Relaxed structures: Fm-3m NaI(100) on Fdd2 Ba3P4(010)

7 cells of NaI(100) on 3 of Ba3P4(010), with [001] along [001]; the film is strained by −0.4% and −3.1% in the plane and +1.0% along its normal. The learned potential PET-MAD placed the film on the substrate, for up to three pairs of terminations. DFT then relaxed up to 6 Å on each side of the interface, with the rest of the substrate held and the rest of the film rigid, and the same atoms of each slab alone.

The interface (45 Ba, 42 I, 42 Na and 60 P atoms), relaxed in r2SCAN+rVV10:
189
Lattice="6.1838 0 0 -3.0919 22.2355 0 0 0 53.76" pbc="T T F"
Ba 1.754 3.88 6.697
Ba -1.338 11.292 6.697
Ba 1.754 18.704 6.697
P 4.825 5.068 6.765
P 1.734 12.479 6.765
P -1.358 19.891 6.765
P 3.07 1.131 8.04
P -0.022 8.542 8.04
P 3.07 15.954 8.04
P -0.038 6.246 8.095
P 3.054 13.658 8.095
P -0.038 21.07 8.095
Ba 3.134 7.273 8.326
Ba 0.042 14.685 8.326
Ba -3.05 22.097 8.326
P 1.713 2.287 9.439
P 4.805 9.699 9.439
P 1.713 17.111 9.439
Ba 4.762 3.569 9.64
Ba 1.67 10.981 9.64
Ba -1.422 18.393 9.64
Ba 0.053 7.348 11.193
Ba 3.145 14.759 11.193
Ba 0.053 22.171 11.193
P 3.228 5.961 11.298
P 0.136 13.373 11.298
P 3.228 20.785 11.298
P 4.6 4.859 12.647
P 1.508 12.271 12.647
P -1.584 19.683 12.647
Ba 1.549 3.706 12.703
Ba -1.543 11.118 12.703
Ba 1.549 18.53 12.703
P 4.6 2.552 12.76
P 1.508 9.964 12.76
P -1.584 17.376 12.76
P 3.222 1.435 14.096
P 0.13 8.847 14.096
P 3.222 16.258 14.096
Ba 0.053 0.078 14.181
Ba 3.145 7.489 14.181
Ba 0.053 14.901 14.181
Ba 4.691 3.784 15.78
Ba 1.599 11.195 15.78
Ba -1.493 18.607 15.78
P 1.676 5.141 15.865
P -1.416 12.552 15.865
P 1.676 19.964 15.865
P 3.054 6.258 17.201
P -0.038 13.67 17.201
P 3.054 21.082 17.201
Ba 3.095 0 17.257
P -0.038 1.153 17.314
Ba 0.003 7.412 17.257
P 3.054 8.565 17.314
Ba 3.095 14.824 17.257
P -0.038 15.977 17.314
P 4.768 2.271 18.65
Ba 1.599 3.628 18.735
P 1.676 9.683 18.65
Ba -1.493 11.04 18.735
P -1.416 17.095 18.65
Ba 1.599 18.452 18.735
Ba 3.145 7.334 20.334
Ba 0.053 14.746 20.334
Ba -3.039 22.158 20.334
P 0.13 5.977 20.419
P 3.222 13.389 20.419
P 0.13 20.801 20.419
Ba 4.641 3.706 21.812
P 1.508 4.859 21.755
Ba 1.549 11.118 21.812
P -1.584 12.271 21.755
Ba -1.543 18.53 21.812
P 1.508 19.683 21.755
P 1.508 2.552 21.868
P 4.6 9.964 21.868
P 1.508 17.376 21.868
P 0.105 1.442 23.204
P 3.221 8.85 23.211
P 0.122 16.27 23.196
Ba 3.112 0.058 23.337
Ba 0.025 7.467 23.349
Ba 3.159 14.9 23.255
Ba 1.596 3.801 24.92
Ba -1.408 11.247 24.855
Ba 1.647 18.645 24.883
P 1.748 12.556 24.996
P 4.755 5.155 25.129
P -1.397 19.939 25.052
Ba 0.112 14.957 26.169
Ba 6.148 0.066 26.257
Ba 3.074 7.579 26.271
P 3.162 13.71 26.327
P 3.147 15.998 26.273
P 2.977 1.14 26.466
P -0.044 6.31 26.466
P -0.047 8.639 26.527
P -0.053 21.098 26.453
P 4.703 9.873 27.714
P 1.9 17.101 27.721
P 1.56 2.29 27.75
Ba 1.771 11.167 27.842
Ba -1.301 18.348 27.828
Ba 4.706 3.563 27.92
Na 0.005 7.392 29.246
I 3.135 6.665 29.792
Na 0.747 1.14 30.372
Na 2.758 16.398 30.383
I 3.224 13.252 30.65
I -2.674 20.127 30.561
Na 3.842 9.777 30.695
I 3.764 0.951 30.905
I -0.258 16.685 30.986
I 0.024 4.267 31.06
I 0.665 10.112 31.084
Na 0.431 20.09 31.075
Na 0.104 13.426 31.183
Na 3.047 3.964 31.29
I 0.381 0.834 34.134
Na 3.475 0.863 34.123
I 3.491 10.329 34.11
Na 3.31 13.511 34.061
I 3.193 16.698 34.103
Na 3.39 19.905 34.063
Na 0.212 4.011 34.206
I 0.282 7.161 34.199
Na 0.395 10.274 34.232
I 0.224 13.506 34.215
Na 0.104 16.72 34.174
I 0.293 19.9 34.156
I 3.313 4.043 34.294
Na 3.372 7.195 34.266
Na 0.269 0.823 37.402
I 3.361 0.823 37.402
I 0.269 4 37.402
Na 3.361 4 37.402
Na 0.269 7.176 37.402
I 3.361 7.176 37.402
I 0.269 10.353 37.402
Na 3.361 10.353 37.402
Na 0.269 13.529 37.402
I 3.361 13.529 37.402
I 0.269 16.706 37.402
Na 3.361 16.706 37.402
Na 0.269 19.882 37.402
I 3.361 19.882 37.402
I 0.269 0.823 40.626
Na 3.361 0.823 40.626
Na 0.269 4 40.626
I 3.361 4 40.626
I 0.269 7.176 40.626
Na 3.361 7.176 40.626
Na 0.269 10.353 40.626
I 3.361 10.353 40.626
I 0.269 13.529 40.626
Na 3.361 13.529 40.626
Na 0.269 16.706 40.626
I 3.361 16.706 40.626
I 0.269 19.882 40.626
Na 3.361 19.882 40.626
I 3.366 0.826 43.802
I 0.275 4.002 43.802
I 3.366 7.179 43.802
I 0.275 10.355 43.802
I 3.366 13.532 43.802
I 0.275 16.708 43.802
I 3.366 19.885 43.802
Na 0.278 0.83 43.873
Na 3.37 4.006 43.873
Na 0.278 7.183 43.873
Na 3.37 10.359 43.873
Na 0.278 13.536 43.873
Na 3.37 16.712 43.873
Na 0.278 19.889 43.873
Na 3.37 0.829 46.916
Na 0.278 4.006 46.916
Na 3.37 7.182 46.916
Na 0.278 10.359 46.916
Na 3.37 13.535 46.916
Na 0.278 16.712 46.916
Na 3.37 19.888 46.916
I 0.278 0.828 47.111
I 3.37 4.004 47.111
I 0.278 7.181 47.111
I 3.37 10.357 47.111
I 0.278 13.534 47.111
I 3.37 16.71 47.111
I 0.278 19.887 47.111

The strained slab of Fm-3m NaI(100) alone (42 I and 42 Na atoms), relaxed in r2SCAN+rVV10:
84
Lattice="6.1838 0 0 -3.0919 22.2355 0 0 0 30.24" pbc="T T F"
I 3.36 0.846 7.023
I 0.268 4.023 7.023
I 3.36 7.199 7.023
I 0.268 10.376 7.023
I 3.36 13.552 7.023
I 0.268 16.729 7.023
I 3.36 19.905 7.023
Na 0.267 0.846 7.219
Na 3.359 4.023 7.219
Na 0.267 7.199 7.219
Na 3.359 10.376 7.219
Na 0.267 13.552 7.219
Na 3.359 16.729 7.219
Na 0.267 19.905 7.219
I 0.266 0.845 10.332
Na 3.358 0.845 10.262
Na 0.266 4.021 10.262
I 3.358 4.022 10.332
I 0.266 7.198 10.332
Na 3.358 7.197 10.262
Na 0.266 10.374 10.262
I 3.358 10.375 10.332
I 0.266 13.551 10.332
Na 3.358 13.55 10.262
Na 0.266 16.727 10.262
I 3.358 16.728 10.332
I 0.266 19.904 10.332
Na 3.358 19.904 10.262
Na 0.261 0.843 13.508
I 3.353 0.843 13.508
I 0.261 4.02 13.508
Na 3.353 4.02 13.508
Na 0.261 7.197 13.508
I 3.353 7.197 13.508
I 0.261 10.373 13.508
Na 3.353 10.373 13.508
Na 0.261 13.549 13.508
I 3.353 13.549 13.508
I 0.261 16.726 13.508
Na 3.353 16.726 13.508
Na 0.261 19.902 13.508
I 3.353 19.902 13.508
I 0.261 0.843 16.731
Na 3.353 0.843 16.731
Na 0.261 4.02 16.731
I 3.353 4.02 16.731
I 0.261 7.197 16.731
Na 3.353 7.197 16.731
Na 0.261 10.373 16.731
I 3.353 10.373 16.731
I 0.261 13.549 16.731
Na 3.353 13.549 16.731
Na 0.261 16.726 16.731
I 3.353 16.726 16.731
I 0.261 19.902 16.731
Na 3.353 19.902 16.731
I 3.358 0.846 19.908
I 0.267 4.022 19.908
I 3.358 7.199 19.908
I 0.267 10.375 19.908
I 3.358 13.552 19.908
I 0.266 16.728 19.908
I 3.358 19.905 19.908
Na 0.27 0.85 19.979
Na 3.362 4.026 19.979
Na 0.27 7.203 19.979
Na 3.362 10.379 19.979
Na 0.27 13.556 19.979
Na 3.362 16.732 19.979
Na 0.27 19.909 19.979
Na 3.362 0.849 23.021
Na 0.27 4.026 23.021
Na 3.362 7.202 23.021
Na 0.27 10.379 23.021
Na 3.362 13.555 23.021
Na 0.27 16.732 23.021
Na 3.362 19.908 23.021
I 0.27 0.848 23.217
I 3.362 4.024 23.217
I 0.27 7.201 23.217
I 3.362 10.377 23.217
I 0.27 13.554 23.217
I 3.362 16.73 23.217
I 0.27 19.907 23.217
